Relaxed structures: I41/amd Sn(101) on Pnma IrSi(011)

6 cells of Sn(101) on 3 of IrSi(011), with [1-1-1] along [11-1]; the film is strained by +2.1% and −1.8% in the plane and +0.4% along its normal. The learned potential PET-MAD placed the film on the substrate, for up to three pairs of terminations. DFT then relaxed up to 6 Å on each side of the interface, with the rest of the substrate held and the rest of the film rigid, and the same atoms of each slab alone.

The interface (Ir48Si48Sn60), relaxed in r2SCAN+rVV10:
156
Lattice="5.5291 7.0378 0 -11.0582 7.0378 0 0 0 38.4" pbc="T T F"
Si -4.554 4.537 7.404
Si 0.975 4.537 7.404
Si -9.27 8.051 7.4
Si -3.741 8.051 7.4
Si 1.788 8.051 7.4
Si -4.554 11.574 7.404
Ir -2.745 3.061 8.03
Ir -5.55 6.583 8.034
Ir -0.021 6.583 8.034
Ir -8.274 10.098 8.03
Ir -2.745 10.098 8.03
Ir -5.55 13.62 8.034
Ir 0.074 2.496 8.246
Ir -5.455 9.534 8.246
Ir 0.074 9.534 8.246
Ir -8.369 6.018 8.256
Ir -2.84 6.018 8.256
Ir 2.689 6.018 8.256
Si -6.577 4.549 8.91
Si -1.048 4.549 8.91
Si -7.247 8.07 8.904
Si -1.718 8.07 8.904
Si 3.811 8.07 8.904
Si -6.577 11.587 8.91
Si -3.796 2.49 10.051
Si 1.733 2.49 10.051
Si -4.504 6.008 10.056
Si 1.025 6.008 10.056
Si -3.796 9.528 10.051
Si -4.504 13.046 10.056
Ir 0.002 0.98 10.851
Ir -2.772 4.497 10.85
Ir 2.757 4.497 10.85
Ir -5.527 8.018 10.851
Ir 0.002 8.018 10.851
Ir -2.772 11.535 10.85
Ir -5.548 4.019 11.04
Ir -0.018 4.019 11.04
Ir -8.279 7.537 11.034
Ir -2.75 7.537 11.034
Ir 2.779 7.537 11.034
Ir -5.548 11.057 11.04
Si -1.775 2.514 11.86
Si -6.522 6.035 11.861
Si -0.993 6.035 11.861
Si 4.536 6.035 11.861
Si -7.304 9.552 11.86
Si -1.775 9.552 11.86
Si -3.787 3.977 12.91
Si 1.759 3.964 12.924
Si -10.049 7.489 12.924
Si -4.531 7.497 12.921
Si 1.014 7.48 12.918
Si -3.794 11.005 12.92
Ir -0.016 2.51 13.728
Ir -8.286 5.998 13.713
Ir -2.759 6.008 13.698
Ir 2.782 5.996 13.717
Ir -0.027 9.539 13.695
Ir -5.547 9.531 13.75
Ir -2.781 1.988 13.945
Ir -5.523 5.532 13.976
Ir 0.014 5.523 13.979
Ir -8.306 9.02 13.952
Ir -2.789 9.022 13.965
Ir -5.526 12.546 14.001
Si -1.758 4.03 14.686
Si -6.547 7.54 14.722
Si -1.054 7.542 14.697
Si 4.506 7.554 14.685
Si -1.765 11.05 14.708
Si -7.295 11.032 14.775
Si 1.047 1.96 15.842
Si 1.782 5.448 15.83
Si -3.753 5.498 15.841
Si 1.046 8.963 15.772
Si -3.772 12.456 15.828
Si -4.497 8.981 15.86
Ir -5.545 3.976 16.468
Ir -0.036 3.974 16.537
Ir -8.249 7.491 16.516
Ir 2.818 7.512 16.53
Ir -2.708 7.522 16.636
Ir -5.567 11.005 16.616
Ir -2.796 3.443 16.728
Ir 0.051 6.919 16.706
Ir -5.477 13.967 16.713
Ir -5.489 6.934 16.797
Ir -2.769 10.483 16.814
Ir 2.732 3.505 16.93
Si -0.901 9.008 17.448
Si -0.984 1.958 17.481
Si -7.246 5.476 17.511
Si -1.79 5.481 17.52
Si -6.563 8.994 17.483
Si 3.792 5.562 17.609
Sn -4.679 3.614 19.032
Sn 0.908 4.528 18.98
Sn -9.468 7.081 18.983
Sn 1.428 7.576 19.014
Sn -4.666 10.688 19.152
Sn -2.737 8.264 19.294
Sn -5.533 7.444 19.598
Sn -8.162 9.499 19.815
Sn -1.521 1.971 20.059
Sn -2.001 11.743 20.112
Sn -2.008 4.919 20.155
Sn 4.542 5.935 20.179
Sn -0.751 8.001 21.645
Sn 0.259 2.298 22.39
Sn -7.233 6.926 22.369
Sn -4.632 10.453 22.43
Sn -3.766 4.712 22.498
Sn 2.696 5.866 22.522
Sn -7.556 9.959 22.72
Sn -0.176 5.236 22.788
Sn -3.577 7.665 22.936
Sn 2.664 8.848 22.923
Sn -0.992 10.825 22.86
Sn -4.663 13.445 22.862
Sn 1.533 2.535 25.072
Sn -2.153 4.881 25.072
Sn 4.297 6.054 25.072
Sn -5.839 7.227 25.072
Sn 0.611 8.4 25.072
Sn -3.075 10.745 25.072
Sn -1.385 1.997 25.671
Sn -5.071 4.343 25.671
Sn 1.379 5.516 25.671
Sn -8.757 6.689 25.671
Sn -2.307 7.862 25.671
Sn -5.993 10.208 25.671
Sn -0.619 5.168 28.038
Sn -4.305 7.514 28.038
Sn 2.146 8.687 28.038
Sn -7.991 9.86 28.038
Sn -1.54 11.033 28.038
Sn -5.226 13.379 28.038
Sn 0.083 2.277 28.384
Sn -3.603 4.623 28.384
Sn 2.848 5.796 28.384
Sn -7.289 6.969 28.384
Sn -0.839 8.142 28.384
Sn -4.525 10.488 28.384
Sn -1.82 1.928 30.739
Sn -5.506 4.274 30.739
Sn 0.945 5.447 30.739
Sn -9.192 6.62 30.739
Sn -2.741 7.793 30.739
Sn -6.427 10.139 30.739
Sn 1.679 2.561 31.013
Sn -2.007 4.907 31.013
Sn 4.444 6.08 31.013
Sn -5.693 7.253 31.013
Sn 0.757 8.426 31.013
Sn -2.929 10.772 31.013

The strained slab of I41/amd Sn(101) alone (Sn60), relaxed in r2SCAN+rVV10:
60
Lattice="5.5291 7.0378 0 -11.0582 7.0378 0 0 0 25.6" pbc="T T F"
Sn -1.491 2.086 7.294
Sn -5.176 4.433 7.293
Sn 1.274 5.605 7.294
Sn -8.858 6.781 7.292
Sn -2.411 7.951 7.293
Sn -6.094 10.299 7.293
Sn 2.075 2.72 7.441
Sn -1.614 5.064 7.438
Sn 4.84 6.239 7.437
Sn -5.3 7.411 7.436
Sn 1.149 8.583 7.435
Sn -2.536 10.929 7.435
Sn 0.237 2.388 9.785
Sn -3.448 4.734 9.785
Sn 3.004 5.908 9.784
Sn -7.133 7.081 9.784
Sn -0.682 8.253 9.785
Sn -4.367 10.6 9.784
Sn -2.794 1.832 10.204
Sn -6.479 4.178 10.203
Sn -0.027 5.351 10.205
Sn -10.164 6.524 10.204
Sn -3.714 7.697 10.203
Sn -7.399 10.043 10.205
Sn 1.648 2.652 12.495
Sn -2.038 4.998 12.495
Sn 4.412 6.171 12.495
Sn -5.724 7.344 12.495
Sn 0.726 8.517 12.495
Sn -2.96 10.863 12.495
Sn -1.27 2.115 13.094
Sn -4.956 4.461 13.094
Sn 1.494 5.634 13.094
Sn -8.643 6.807 13.094
Sn -2.192 7.98 13.094
Sn -5.878 10.326 13.094
Sn -0.504 5.286 15.461
Sn -4.19 7.632 15.461
Sn 2.261 8.805 15.461
Sn -7.876 9.978 15.461
Sn -1.425 11.151 15.461
Sn -5.111 13.497 15.461
Sn 0.198 2.395 15.807
Sn -3.488 4.741 15.807
Sn 2.962 5.914 15.807
Sn -7.174 7.087 15.807
Sn -0.724 8.26 15.807
Sn -4.41 10.606 15.807
Sn -1.705 2.045 18.162
Sn -5.391 4.391 18.162
Sn 1.06 5.564 18.162
Sn -9.077 6.737 18.162
Sn -2.626 7.91 18.162
Sn -6.312 10.256 18.162
Sn 1.794 2.678 18.435
Sn -1.892 5.024 18.435
Sn 4.559 6.197 18.435
Sn -5.578 7.37 18.435
Sn 0.872 8.543 18.435
Sn -2.814 10.889 18.435
